Relaxed structures: Fm-3m ScAs(100) on F-43m GaP(100)

2 cells of ScAs(100) on 2 of GaP(100), with [010] along [001]; the film is strained by −0.7% and −0.7% in the plane and +0.5% along its normal. The learned potential PET-MAD placed the film on the substrate, for up to three pairs of terminations. DFT then relaxed up to 6 Å on each side of the interface, with the rest of the substrate held and the rest of the film rigid, and the same atoms of each slab alone.

The interface (10 As, 14 Ga, 14 P and 10 Sc atoms), relaxed in r2SCAN+rVV10:
48
Lattice="3.8427 3.8427 0 -3.8427 3.8427 0 0 0 44.8" pbc="T T F"
Ga 1.922 1.923 7.26
P -1.916 3.591 7.391
P 1.925 4.096 7.39
Ga -3.838 3.842 8.837
Ga 0.003 3.841 8.838
P 0.007 1.92 10.223
P -0.002 5.763 10.221
Ga -1.92 1.922 11.57
Ga -1.917 5.763 11.577
P -1.921 3.843 12.93
P 1.921 3.843 12.93
Ga 0 0 14.289
Ga 0 3.843 14.289
P 0 1.921 15.648
P 0 5.764 15.648
Ga -1.921 1.921 17.006
Ga 1.921 1.921 17.006
P -1.921 3.843 18.365
P 1.921 3.843 18.365
Ga 0 0 19.73
Ga 0 3.843 19.712
P 0 1.935 21.079
P 0 5.75 21.079
Ga -1.921 1.921 22.448
Ga -1.921 5.763 22.448
P -2.151 3.842 23.824
P 2.149 3.842 23.824
Ga -0.001 3.842 24.506
As 0 1.992 26.486
As -0.001 5.692 26.486
Sc -2.008 3.842 26.568
Sc 2.006 3.842 26.568
Sc 0 1.946 29.266
As -1.959 3.842 29.28
As 1.958 3.842 29.28
Sc 0 5.738 29.267
As 0 1.921 32.009
Sc -1.922 3.842 32.009
Sc 1.921 3.842 32.009
As 0 5.763 32.009
As -1.923 3.843 34.733
As 1.92 3.843 34.733
Sc 0 1.923 34.754
Sc 0 5.765 34.754
Sc -1.924 3.847 37.378
Sc 1.919 3.847 37.378
As 0.001 1.923 37.562
As 0.001 5.765 37.562

The strained slab of Fm-3m ScAs(100) alone (10 As and 10 Sc atoms), relaxed in r2SCAN+rVV10:
20
Lattice="3.8427 3.8427 0 -3.8427 3.8427 0 0 0 25.6" pbc="T T F"
As 0.003 1.921 7.247
As 0.003 5.764 7.246
Sc -1.921 3.845 7.431
Sc 1.919 3.846 7.431
Sc 0.002 1.922 10.055
As -1.922 3.842 10.077
As 1.922 3.843 10.077
Sc -0.001 5.762 10.053
As 0.002 1.92 12.801
Sc -1.92 3.841 12.801
Sc 1.923 3.841 12.801
As 0.002 5.763 12.801
Sc 0.002 1.922 15.546
As -1.921 3.843 15.525
As 1.922 3.843 15.525
Sc 0.002 5.765 15.546
Sc -1.922 3.846 18.17
Sc 1.921 3.846 18.17
As 0.003 1.922 18.354
As 0.003 5.765 18.354

The interface (10 As, 14 Ga, 14 P and 10 Sc atoms), relaxed in r2SCAN+rVV10:
48
Lattice="3.8427 3.8427 0 -3.8427 3.8427 0 0 0 46.08" pbc="T T F"
P -1.919 3.831 7.105
Ga -3.376 3.841 8.798
Ga -0.467 3.842 8.802
P 0.002 1.92 10.08
P 0 5.765 10.08
Ga 1.923 1.947 11.46
Ga 1.922 5.737 11.458
P -1.922 3.842 12.802
P 1.921 3.842 12.829
Ga 0 0 14.168
Ga 0 3.843 14.168
P 0 1.921 15.527
P 0 5.764 15.527
Ga -1.921 1.921 16.886
Ga 1.921 1.921 16.886
P -1.921 3.843 18.244
P 1.921 3.843 18.244
Ga 0 0 19.603
Ga 0 3.843 19.603
P -0.003 1.935 20.915
P -0.002 5.745 20.991
Ga -1.86 1.932 22.325
Ga 1.854 1.931 22.322
P -2.027 3.848 23.688
P 2.02 3.845 23.688
Ga -0.003 4.271 24.793
Ga -0.003 6.799 25.041
P -0.022 2.406 26.235
As -0.029 7.344 27.755
Sc -2.023 5.539 27.99
Sc 1.965 5.541 27.982
As -0.029 3.712 28.106
As -1.944 5.418 30.699
As 1.888 5.418 30.696
Sc -0.028 7.344 30.683
Sc -0.028 3.466 30.767
As -0.028 3.491 33.443
Sc -1.949 5.412 33.443
Sc 1.893 5.412 33.443
As -0.028 7.333 33.443
Sc -0.028 3.493 36.187
As -1.95 5.413 36.166
As 1.892 5.413 36.166
Sc -0.028 7.335 36.187
Sc -1.951 5.417 38.812
Sc 1.892 5.417 38.812
As -0.026 3.493 38.996
As -0.026 7.335 38.996
